Relaxed structures from a DFT study of these cases:
- an O vacancy with added Cl near the interface of amorphous Al2O3 on amorphous InGaZnO4
- an O vacancy near the interface of amorphous Al2O3 on amorphous InGaZnO4

They can include metastable forms and reference structures, such as a clean host or a free molecule. Learned potentials proposed many of the starting structures, and made any amorphous part.

A periodic cell (Al52ClGa20In20O157Zn20, net moment 1 μB), relaxed in r2SCAN:
270
Lattice="11 0 0 0 11 0 0 0 25.6374" pbc="T T T"
O 7.577 9.483 0.188
O 0.278 9.921 0.218
Ga 8.294 3.744 0.266
In 2.568 3.95 0.469
O 5.7 7.192 0.629
Zn 6.959 0.252 0.68
Zn 3.553 0.536 0.66
Ga 5.682 5.303 1.044
O 8.98 5.335 0.995
In 9.409 9.088 1.028
In 10.956 6.146 1.141
In 3.572 7.52 1.061
O 1.385 7.722 1.116
O 5.845 3.231 1.153
O 3.832 5.394 1.28
O 3.099 2.208 1.617
O 9.07 2.677 1.583
Zn 10.971 2.9 1.617
O 3.313 9.814 1.569
O 0.392 0.976 1.718
Zn 1.439 9.637 1.84
O 0.932 4.471 2.147
O 5.784 0.274 2.317
O 8.755 10.619 2.409
Ga 5.764 2.107 2.541
O 9.612 7.535 2.511
O 6.397 5.582 2.826
Zn 8.426 5.807 2.826
Ga 10.328 0.317 3.048
O 4.277 7.711 3.07
Ga 2.837 2.041 3.409
Zn 8.818 2.889 3.483
O 0.338 9.73 3.473
In 4.223 9.898 3.465
O 1.024 6.722 3.697
O 7.144 2.053 3.777
O 4.595 2.689 3.883
Ga 1.307 4.876 3.94
Zn 5.015 4.697 3.963
Ga 10.688 7.975 3.968
O 2.87 0.385 4.144
O 9.354 4.594 4.148
In 7.352 10.897 4.102
O 1.623 3.009 4.341
Zn 2.859 7.113 4.256
In 6.006 7.359 4.262
O 10.077 1.483 4.455
O 3.204 5.18 4.509
O 5.955 9.421 4.486
O 7.866 6.963 5.039
Zn 1.525 10.251 5.007
O 2.858 8.869 5.051
O 6.296 4.209 5.436
O 8.742 10.019 5.429
Ga 5.784 2.421 5.463
Zn 0.083 2.938 5.638
In 8.252 5.047 5.835
O 10.593 8.08 5.775
O 0.821 4.876 5.861
O 6.666 0.905 5.953
O 4.894 6.924 6.06
In 2.78 3.994 6.286
In 9.718 0.519 6.432
O 4.211 2.347 6.573
In 8.633 8.239 6.628
Zn 0.287 6.506 6.702
O 0.748 10.72 6.72
In 3.73 8.425 6.878
O 9.67 2.598 7.027
Zn 2.758 0.958 7.071
O 1.482 2.471 7.107
O 9.39 6.173 7.346
O 4.105 10.476 7.29
Zn 5.147 5.853 7.583
O 1.69 7.682 7.602
In 6.324 10.801 7.647
O 6.978 8.776 7.814
Ga 0.749 9.288 7.905
O 3.848 4.5 7.998
Cl 7.096 4.494 8.093
O 8.447 0.275 8.153
Ga 4.447 2.738 8.518
In 8.2 2.34 8.612
O 6.098 1.818 8.654
O 10.077 8.979 8.671
In 0.323 2.985 8.784
O 4.109 8.374 8.979
O 3.303 1.218 9.138
Zn 8.98 5.519 9.152
Ga 3.818 10.26 9.212
O 1.899 9.772 9.346
O 5.672 6.254 9.412
O 10.903 1.094 9.571
Zn 2.256 7.573 9.563
O 9.515 3.725 9.652
In 6.248 8.223 9.714
O 5.632 10.385 9.828
O 1.721 3.834 10.032
In 9.365 10.822 10.019
Zn 1.601 0.493 10.152
Ga 10.01 7.876 10.221
O 4.588 3.413 10.348
O 0.468 6.812 10.333
O 8.349 7.008 10.261
Zn 6.095 1.244 10.563
O 8.08 1.433 10.626
Ga 4.643 5.261 10.55
O 3.159 6.434 10.846
Ga 2.937 2.917 11.153
O 9.825 9.33 11.38
In 1.256 5.279 11.616
O 2.194 1.349 11.725
In 9.21 2.789 11.777
O 3.38 9.357 11.856
Zn 7.546 6.257 11.992
Ga 4.216 7.524 12.033
O 5.893 8.491 11.987
O 5.434 5.935 12.143
O 5.215 1.227 12.25
O 10.95 3.694 12.283
O 8.114 4.495 12.391
Zn 4.989 10.334 12.416
O 2.945 4.191 12.463
O 10.144 1.046 12.803
Ga 0.965 1.252 13.076
O 8.309 7.733 13.244
Ga 9.815 8.909 13.183
O 0.567 8.249 13.446
Ga 2.294 9.112 13.355
Zn 4.345 4.855 13.523
O 3.252 7.355 13.559
Ga 5.953 2.015 13.702
O 0.718 5.579 13.689
O 7.812 2.162 13.774
Ga 6.7 8.432 13.786
O 1.541 10.739 13.944
O 5.894 3.812 14.05
Al 0.082 3.992 14.066
Al 7.764 4.048 14.066
O 6.267 10.192 14.073
O 1.032 2.528 14.347
Al 0.694 6.968 14.682
O 9.513 9.908 14.669
In 9.326 1.035 14.813
O 9.46 3.821 14.847
O 7.48 5.574 15.042
O 3.167 9.251 15.126
O 5.754 7.606 15.24
O 5.327 1.439 15.387
O 4.143 5.7 15.373
Al 3.673 7.521 15.36
O 10.24 7.221 15.632
Al 1.989 10.44 15.676
Al 6.196 10.922 15.681
O 3.095 3.411 15.838
Al 5.849 5.69 15.845
O 2.003 6.794 15.807
Al 8.67 6.479 16.044
Al 1.431 2.525 16.097
O 0.685 4.266 16.133
Al 2.471 5.056 16.11
O 7.833 0.303 16.234
Al 9.868 8.957 16.154
O 2.276 1.006 16.323
Al 4.615 2.758 16.419
O 8.21 8.22 16.38
O 0.523 9.649 16.384
O 10.553 1.87 16.472
Al 9.839 3.574 16.67
O 5.76 4.096 16.787
O 5.555 9.744 16.806
Al 6.535 8.211 16.945
O 8.088 2.801 17.236
O 8.936 5.139 17.201
O 3.986 7.667 17.313
O 6.652 6.384 17.383
Al 7.295 4.313 17.63
O 2.759 10.17 17.714
Al 7.902 1.15 17.782
O 4.308 1.939 17.938
O 2.552 5.207 17.88
Al 4.217 9.313 17.861
O 1.553 2.579 18.073
Al 1.024 9.585 18.093
Al 2.653 1.06 18.158
Al 2.748 6.879 18.341
O 10.324 3.507 18.503
O 10.18 9.087 18.5
Al 10.893 1.788 18.642
Al 1.16 4.308 18.627
O 1.387 7.951 18.584
O 6.49 0.532 18.651
O 6.762 8.5 18.723
O 0.877 0.205 18.829
O 9.332 0.807 18.751
O 0.122 5.75 18.865
Al 9.466 5.045 19.21
Al 7.215 6.784 19.153
O 7.481 4.735 19.338
O 8.952 6.835 19.336
Al 10.703 7.432 19.266
Al 5.124 1.51 19.477
O 4.568 9.346 19.641
Al 9.485 10.289 19.637
Al 6.392 9.967 19.798
O 3.347 0.887 19.898
O 3.471 6.747 19.955
O 1.872 4.254 20.34
O 0.446 1.915 20.447
O 5.995 2.801 20.445
O 5.959 6.387 20.35
O 8.005 10.175 20.51
Al 0.978 0.201 20.713
Al 4.858 7.762 20.749
Al 6.159 4.62 20.778
O 2.068 9.758 20.834
O 5.58 0.35 20.885
O 9.786 4.706 20.937
O 0.113 7.473 20.994
Al 3.76 10.46 20.954
Al 2.956 5.475 21.054
O 10.456 10.35 21.064
Al 1.301 3.004 21.466
O 6.216 8.776 21.463
O 4.383 4.567 21.62
Al 6.604 1.659 21.806
Al 0.07 5.78 21.812
Al 1.67 8.175 21.761
O 3.623 8.273 21.999
Al 7.603 9.617 22.138
O 8.269 2.335 22.223
O 1.84 6.291 22.154
O 7.194 4.851 22.287
Al 8.874 4.187 22.374
O 1.002 0.466 22.525
O 2.695 2.454 22.481
O 0.456 3.987 22.63
O 3.872 10.938 22.758
Al 4.146 3.364 22.899
Al 10.613 10.236 22.859
O 7.006 0.107 23.009
O 9.072 9.074 22.982
O 5.613 2.393 23.112
O 9.794 5.936 23.085
Al 2.471 0.858 23.298
O 0.775 8.86 23.26
O 5.028 6.449 23.567
Al 4.148 7.919 23.624
Al 6.579 5.762 23.686
Al 5.359 10.838 23.736
Al 8.696 1.707 23.844
Al 9.283 7.457 23.753
O 9.998 0.529 24.167
O 9.314 3.532 24.17
O 7.581 7.166 24.173
O 5.362 9.131 24.237
Al 0.094 3.947 24.317
O 4.058 3.478 24.664
O 2.83 8.053 24.752
O 2.146 0.548 24.957
Al 5.711 2.648 25.005
Al 1.048 8.403 24.998
O 6.682 4.605 25.067
O 5.201 0.818 25.219
O 7.503 1.957 25.159
O 1.001 5.161 25.189
O 10.273 7.67 25.212
Al 6.56 8.225 25.18
O 0.579 2.586 25.327
Al 0.439 0.752 25.486

A periodic cell (Al52ClGa20In20O157Zn20, charge +1), relaxed in r2SCAN:
270
Lattice="11 0 0 0 11 0 0 0 25.6374" pbc="T T T"
O 7.467 9.504 0.173
O 0.229 9.878 0.175
Ga 8.258 3.7 0.31
In 2.456 3.903 0.444
Zn 3.497 0.579 0.686
O 5.636 7.193 0.667
Zn 7.008 0.322 0.787
In 9.32 9.042 0.913
Ga 5.727 5.298 0.993
O 8.897 5.288 1.095
In 3.515 7.49 1.078
O 1.34 7.699 1.14
O 5.821 3.239 1.177
In 10.887 6.118 1.198
O 3.823 5.307 1.339
O 0.337 0.926 1.647
O 2.9 2.18 1.633
O 9.002 2.614 1.648
Zn 10.918 2.857 1.607
O 3.277 9.882 1.672
Zn 1.381 9.626 1.79
O 0.875 4.434 2.136
O 8.649 10.569 2.279
O 5.961 0.512 2.539
O 9.474 7.58 2.475
Ga 5.768 2.352 2.748
O 6.274 5.529 2.838
Ga 10.234 0.236 2.901
Zn 8.373 5.812 2.938
O 4.08 7.591 3.11
Zn 4.236 4.817 3.22
Ga 2.681 2.112 3.438
O 0.291 9.713 3.446
Zn 8.891 2.886 3.562
In 4.08 9.807 3.571
O 0.76 6.657 3.683
O 4.351 2.937 3.788
O 7.015 2.852 4.012
Ga 0.798 4.778 4.033
Ga 10.512 8.007 3.951
In 7.283 10.677 4.008
O 9.686 4.625 4.086
Zn 2.555 7.11 4.242
In 5.936 7.135 4.233
O 9.868 1.316 4.288
O 1.303 2.925 4.325
O 2.86 0.475 4.366
O 5.853 9.236 4.429
O 2.889 5.208 4.508
O 7.894 6.708 4.967
O 2.77 8.862 5.091
Zn 1.368 10.214 5.052
O 8.695 9.783 5.237
Ga 6.204 2.635 5.684
O 6.92 0.887 5.794
O 10.574 8.033 5.766
In 8.67 4.864 5.931
Zn 0.184 2.857 6.021
O 4.913 6.748 6.024
O 0.796 4.817 6.058
In 9.483 0.472 6.166
Zn 3.211 1.006 6.316
In 2.868 4.093 6.28
O 4.497 2.483 6.444
O 9.294 2.742 6.449
O 6.801 4.177 6.549
In 8.616 8.079 6.567
Zn 0.384 6.551 6.734
O 0.469 10.702 6.663
In 3.96 8.398 6.764
O 1.802 2.295 6.985
O 4.298 10.537 7.058
Zn 5.596 5.502 7.381
O 9.488 6.13 7.413
O 1.726 7.737 7.573
In 6.509 10.878 7.589
O 7.022 8.825 7.66
Ga 0.744 9.357 7.904
O 3.97 4.479 7.995
O 8.641 0.381 8.077
In 8.417 2.502 8.445
O 6.293 1.915 8.499
Ga 4.58 2.743 8.482
O 10.099 8.947 8.682
O 4.275 8.545 8.829
O 10.332 3.253 8.944
Ga 3.905 10.476 8.942
In 1.177 2.275 9.017
O 3.429 1.329 9.112
Zn 10.039 5.125 9.067
O 5.628 6.299 9.129
O 2.085 9.757 9.181
Zn 2.554 7.709 9.362
Cl 7.767 4.536 9.626
In 6.287 8.252 9.592
O 5.728 10.499 9.663
O 0.356 0.651 9.964
In 9.524 10.822 9.957
O 2.036 3.783 10.082
O 10.963 6.383 10.241
Ga 9.815 7.824 10.181
O 4.779 3.432 10.337
Ga 4.674 5.294 10.3
O 8.046 7.419 10.37
Zn 6.245 1.298 10.46
O 8.236 1.431 10.518
O 3.104 6.505 10.716
Zn 1.857 10.782 10.847
Ga 3.215 2.885 11.275
O 9.963 9.305 11.35
In 1.291 5.175 11.531
O 2.321 1.394 11.847
O 3.108 9.567 11.84
In 9.088 2.705 11.906
Zn 7.567 6.261 11.907
O 5.413 5.962 11.957
Ga 4.193 7.464 11.985
O 5.671 8.616 11.982
O 5.274 1.291 12.144
O 10.907 3.614 12.131
Zn 4.858 10.424 12.382
O 2.998 4.237 12.497
O 8.235 4.582 12.503
O 10.16 1.085 12.898
Ga 0.991 1.346 13.121
Ga 9.757 8.908 13.139
O 8.209 7.801 13.218
O 0.517 8.237 13.449
Ga 2.207 9.129 13.422
Zn 4.416 4.925 13.49
O 3.247 7.431 13.505
O 0.639 5.554 13.591
Ga 5.952 2.036 13.67
Ga 6.6 8.505 13.738
O 7.82 2.185 13.765
Al 10.959 3.988 13.885
O 5.916 3.838 13.99
O 6.175 10.268 14.048
O 1.459 10.783 13.995
Al 7.757 4.107 14.117
O 1.01 2.67 14.362
Al 0.631 6.915 14.634
O 9.468 9.898 14.634
In 9.322 1.011 14.866
O 9.467 3.872 14.868
O 7.439 5.609 15.08
O 3.096 9.265 15.139
O 5.721 7.669 15.234
O 4.143 5.737 15.344
Al 3.648 7.546 15.348
O 5.303 1.494 15.357
O 10.196 7.195 15.602
O 1.973 6.774 15.72
Al 1.936 10.466 15.725
Al 6.141 10.96 15.673
O 3.067 3.442 15.857
Al 5.822 5.749 15.89
Al 1.391 2.568 16.127
Al 2.47 5.082 16.133
Al 8.63 6.491 16.088
Al 9.845 8.942 16.091
O 7.788 0.302 16.233
O 2.243 1.046 16.324
O 10.533 1.887 16.449
Al 4.583 2.783 16.427
O 0.686 4.295 16.396
O 8.207 8.24 16.416
O 0.456 9.666 16.412
Al 9.837 3.59 16.695
O 5.732 4.127 16.784
O 5.511 9.785 16.812
Al 6.525 8.271 16.955
O 8.054 2.786 17.215
O 8.887 5.135 17.223
O 3.935 7.696 17.303
O 6.61 6.447 17.396
Al 7.266 4.283 17.642
O 2.704 10.187 17.7
Al 7.877 1.143 17.79
O 4.287 1.944 17.936
O 2.581 5.25 17.895
Al 4.173 9.339 17.866
O 1.518 2.564 18.122
Al 0.961 9.587 18.126
Al 2.617 1.075 18.171
Al 2.737 6.908 18.374
O 10.257 3.489 18.535
Al 1.11 4.342 18.511
O 1.36 7.955 18.595
O 10.161 9.085 18.576
O 6.464 0.546 18.67
Al 10.868 1.798 18.716
O 6.741 8.54 18.738
O 9.306 0.802 18.761
O 0.067 5.76 18.848
O 0.843 0.205 18.87
Al 9.426 5.042 19.223
Al 7.173 6.81 19.16
O 7.421 4.728 19.34
Al 10.661 7.431 19.283
O 8.905 6.83 19.36
Al 5.092 1.519 19.486
O 4.532 9.357 19.649
Al 9.447 10.292 19.671
Al 6.362 9.989 19.816
O 3.327 0.892 19.902
O 3.443 6.77 19.983
O 1.816 4.28 20.31
O 5.926 6.404 20.364
O 0.403 1.901 20.504
O 5.941 2.808 20.473
O 7.967 10.201 20.547
Al 0.938 0.189 20.752
Al 6.116 4.629 20.776
Al 4.824 7.778 20.765
O 5.546 0.357 20.903
O 9.742 4.696 20.945
O 2.044 9.76 20.86
Al 2.913 5.472 21.046
O 0.081 7.454 21.007
Al 3.736 10.476 20.971
O 10.416 10.343 21.099
Al 1.278 3.034 21.449
O 6.177 8.786 21.49
O 4.342 4.578 21.645
Al 6.549 1.664 21.828
Al 0.041 5.76 21.811
Al 1.639 8.159 21.764
O 3.586 8.266 22.022
O 8.214 2.338 22.238
O 1.813 6.282 22.169
Al 7.561 9.628 22.165
O 7.149 4.853 22.289
Al 8.827 4.181 22.377
O 2.655 2.456 22.487
O 0.968 0.429 22.572
O 0.431 3.996 22.632
O 3.853 10.951 22.782
Al 4.103 3.368 22.92
Al 10.577 10.207 22.88
O 9.027 9.06 23.011
O 6.969 0.116 23.053
O 9.75 5.906 23.089
O 5.562 2.382 23.156
Al 2.442 0.859 23.305
O 0.733 8.816 23.268
O 4.989 6.445 23.642
Al 4.095 7.908 23.64
Al 6.544 5.758 23.683
Al 9.236 7.428 23.741
Al 8.636 1.69 23.849
Al 5.324 10.843 23.791
O 9.942 0.516 24.179
O 9.265 3.523 24.193
O 7.537 7.159 24.2
Al 0.035 3.963 24.308
O 5.284 9.127 24.258
O 4.005 3.47 24.697
O 2.789 8.023 24.791
O 2.12 0.534 24.966
Al 5.66 2.623 25.047
Al 0.996 8.345 24.993
O 6.661 4.604 25.066
O 7.469 1.96 25.189
O 0.935 5.176 25.201
O 10.228 7.607 25.21
Al 6.483 8.218 25.179
O 5.174 0.802 25.303
O 0.542 2.588 25.304
Al 0.398 0.735 25.435

A periodic cell (Al52ClGa20In20O157Zn20, charge +2, net moment 1 μB), relaxed in r2SCAN:
270
Lattice="11 0 0 0 11 0 0 0 25.6374" pbc="T T T"
O 7.474 9.473 0.221
O 0.237 9.873 0.207
Ga 8.267 3.679 0.305
In 2.465 3.888 0.45
Zn 3.493 0.572 0.687
O 5.628 7.174 0.682
Zn 6.973 0.288 0.751
In 9.342 9.035 0.945
Ga 5.721 5.27 0.966
O 8.896 5.277 1.072
In 10.886 6.1 1.127
In 3.497 7.454 1.103
O 1.339 7.686 1.142
O 5.82 3.2 1.156
O 3.829 5.277 1.366
O 9.034 2.599 1.629
Zn 10.954 2.85 1.643
O 0.36 0.916 1.682
O 2.946 2.181 1.656
O 3.292 9.886 1.685
Zn 1.402 9.608 1.811
O 0.89 4.466 2.125
O 8.714 10.514 2.371
O 5.985 0.459 2.534
O 9.59 7.529 2.459
Ga 5.828 2.311 2.715
O 6.286 5.451 2.793
Zn 8.434 5.784 2.923
Ga 10.303 0.201 2.97
O 4.098 7.614 3.12
Zn 4.279 4.737 3.231
Ga 2.735 2.081 3.46
Zn 8.942 2.868 3.537
O 0.387 9.696 3.514
In 4.075 9.802 3.586
O 4.446 2.856 3.833
O 0.95 6.688 3.786
Ga 10.635 7.959 3.925
O 7.07 2.845 3.965
Ga 0.906 4.811 4.019
In 7.281 10.694 4.044
O 9.735 4.612 4.074
In 5.962 7.085 4.096
O 9.953 1.339 4.326
O 1.352 2.941 4.279
O 2.877 0.462 4.41
Zn 2.731 7.098 4.494
O 2.982 5.164 4.556
O 5.837 9.217 4.554
O 7.903 6.688 4.855
Zn 1.463 10.096 5.181
O 2.961 8.868 5.265
O 8.655 9.846 5.311
Ga 6.131 2.676 5.594
O 10.506 8.008 5.73
O 6.871 0.951 5.768
Zn 0.208 2.851 5.909
In 8.662 4.825 5.878
O 4.996 6.71 5.925
O 0.814 4.814 6.05
In 9.553 0.486 6.195
Zn 3.218 1.071 6.324
In 2.861 4.158 6.386
O 4.467 2.59 6.494
O 9.354 2.759 6.503
O 6.787 4.179 6.484
In 8.54 8.055 6.458
In 4.706 8.631 6.584
Zn 0.28 6.515 6.722
O 0.467 10.652 6.715
O 1.777 2.327 6.995
O 4.446 10.71 7.037
Zn 5.659 5.532 7.335
O 9.367 6.132 7.376
O 6.876 8.84 7.514
In 6.584 0.005 7.615
O 1.433 7.644 7.716
Ga 0.679 9.312 7.988
O 8.675 0.418 8.088
O 4.012 4.552 8.106
O 6.332 1.976 8.533
In 8.457 2.545 8.471
Ga 4.599 2.743 8.504
O 4.319 8.603 8.672
O 10.048 8.99 8.859
Ga 3.911 10.493 8.861
In 1.133 2.332 9.004
O 3.431 1.341 9.084
O 10.293 3.349 9.113
Zn 9.924 5.241 9.073
O 5.659 6.387 9.062
O 2.11 9.803 9.133
Zn 2.658 7.696 9.152
Cl 7.669 4.587 9.581
In 6.298 8.32 9.598
O 5.761 10.521 9.654
In 9.563 10.838 9.981
O 0.373 0.753 10.073
O 2.014 3.815 10.097
Ga 4.569 5.303 10.066
O 4.772 3.446 10.343
O 10.82 6.347 10.391
Ga 9.823 7.891 10.431
Zn 6.278 1.33 10.464
O 8.264 1.446 10.515
O 8.023 7.518 10.505
O 3.099 6.529 10.595
Zn 1.952 10.84 10.782
Ga 3.228 2.949 11.283
In 1.18 5.123 11.549
O 10.009 9.426 11.484
Zn 7.388 6.068 11.749
O 5.355 5.879 11.816
O 3.158 9.602 11.776
O 2.423 1.412 11.856
In 9.126 2.68 11.906
Ga 4.21 7.406 11.852
O 5.657 8.605 11.906
O 5.308 1.297 12.125
O 0.021 3.358 12.319
Zn 4.898 10.437 12.276
O 8.288 4.522 12.455
O 2.909 4.249 12.552
O 10.172 0.868 12.876
Ga 0.943 1.559 12.914
Ga 10.59 9.914 13.182
O 7.841 7.385 13.27
Zn 4.418 4.936 13.422
O 0.666 8.307 13.4
Ga 2.373 9.083 13.361
O 0.469 5.561 13.516
O 3.421 7.445 13.464
Ga 5.951 2.036 13.655
O 7.825 2.142 13.719
Ga 6.408 8.447 13.725
O 1.304 10.732 13.835
O 5.934 3.848 13.939
O 6.112 10.218 14.04
Al 7.765 4.098 14.071
Al 0.044 3.984 14.159
O 0.971 2.502 14.422
Al 0.581 6.953 14.527
O 9.447 9.959 14.607
In 9.263 1.077 14.937
O 9.399 3.755 14.887
O 7.443 5.629 15.03
O 3.082 9.283 15.105
O 5.289 1.49 15.33
O 4.124 5.7 15.322
Al 3.637 7.523 15.341
O 5.662 7.642 15.283
O 10.169 7.195 15.538
O 1.952 6.755 15.585
Al 1.859 10.446 15.634
Al 6.094 10.938 15.661
O 3.05 3.417 15.853
Al 5.804 5.736 15.868
Al 9.808 8.926 15.985
Al 1.41 2.532 16.137
O 0.629 4.292 16.052
Al 2.432 5.07 16.061
Al 8.621 6.495 16.078
O 7.729 0.313 16.239
O 2.219 0.985 16.298
Al 4.571 2.768 16.419
O 8.185 8.245 16.378
O 0.422 9.639 16.369
O 10.511 1.872 16.533
Al 9.781 3.568 16.713
O 5.735 4.111 16.752
O 5.481 9.762 16.812
Al 6.514 8.26 16.956
O 8.88 5.13 17.199
O 8.04 2.782 17.256
O 3.877 7.665 17.286
O 6.622 6.418 17.38
Al 7.248 4.293 17.645
O 2.682 10.155 17.713
Al 7.835 1.129 17.812
O 2.463 5.235 17.831
O 4.269 1.92 17.92
Al 4.142 9.304 17.866
O 1.517 2.588 18.062
Al 0.933 9.575 18.097
Al 2.598 1.031 18.154
Al 2.691 6.875 18.368
O 10.289 3.514 18.514
O 1.33 7.938 18.572
O 10.162 9.09 18.607
O 6.43 0.52 18.677
Al 10.842 1.78 18.651
Al 1.127 4.312 18.66
O 6.723 8.516 18.732
O 0.834 0.21 18.828
O 9.275 0.799 18.768
O 0.079 5.744 18.911
Al 9.42 5.043 19.238
Al 7.166 6.794 19.162
O 7.424 4.727 19.342
O 8.902 6.823 19.342
Al 10.654 7.437 19.299
Al 5.066 1.504 19.485
O 4.513 9.33 19.648
Al 9.428 10.291 19.679
Al 6.338 9.966 19.821
O 3.301 0.882 19.893
O 3.425 6.726 19.963
O 1.863 4.232 20.346
O 0.412 1.911 20.449
O 5.91 6.384 20.355
O 5.931 2.793 20.466
O 7.946 10.184 20.544
Al 0.932 0.193 20.725
Al 6.11 4.614 20.785
Al 4.805 7.757 20.758
O 5.518 0.341 20.904
O 2.028 9.752 20.857
O 9.731 4.684 20.951
O 0.06 7.46 21.027
Al 3.718 10.466 20.964
Al 2.919 5.465 21.083
O 10.404 10.366 21.099
Al 1.275 2.986 21.475
O 6.162 8.765 21.482
O 4.349 4.571 21.664
Al 6.544 1.642 21.825
Al 0.02 5.758 21.823
Al 1.625 8.158 21.774
O 3.569 8.224 22.022
O 8.21 2.319 22.24
O 1.788 6.268 22.171
Al 7.55 9.605 22.163
O 7.148 4.84 22.288
Al 8.823 4.161 22.386
O 0.961 0.464 22.545
O 2.663 2.442 22.504
O 0.412 3.966 22.627
O 3.836 10.917 22.781
Al 4.107 3.355 22.931
Al 10.576 10.22 22.875
O 6.957 0.093 23.044
O 9.024 9.054 23.004
O 9.735 5.896 23.097
O 5.56 2.36 23.153
Al 2.436 0.84 23.308
O 0.745 8.844 23.276
Al 4.095 7.892 23.646
Al 6.545 5.747 23.683
O 4.986 6.426 23.656
Al 9.229 7.426 23.741
Al 8.643 1.673 23.85
Al 5.313 10.818 23.779
O 9.953 0.503 24.188
O 9.272 3.498 24.195
O 7.532 7.151 24.207
Al 0.045 3.923 24.309
O 5.295 9.108 24.258
O 4.013 3.457 24.705
O 2.794 8.016 24.802
O 2.115 0.513 24.969
Al 5.665 2.597 25.037
Al 1.006 8.358 24.998
O 6.666 4.582 25.056
O 7.471 1.931 25.186
O 0.954 5.15 25.17
O 10.235 7.614 25.198
Al 6.482 8.201 25.198
O 5.172 0.776 25.294
O 0.556 2.57 25.328
Al 0.4 0.722 25.467
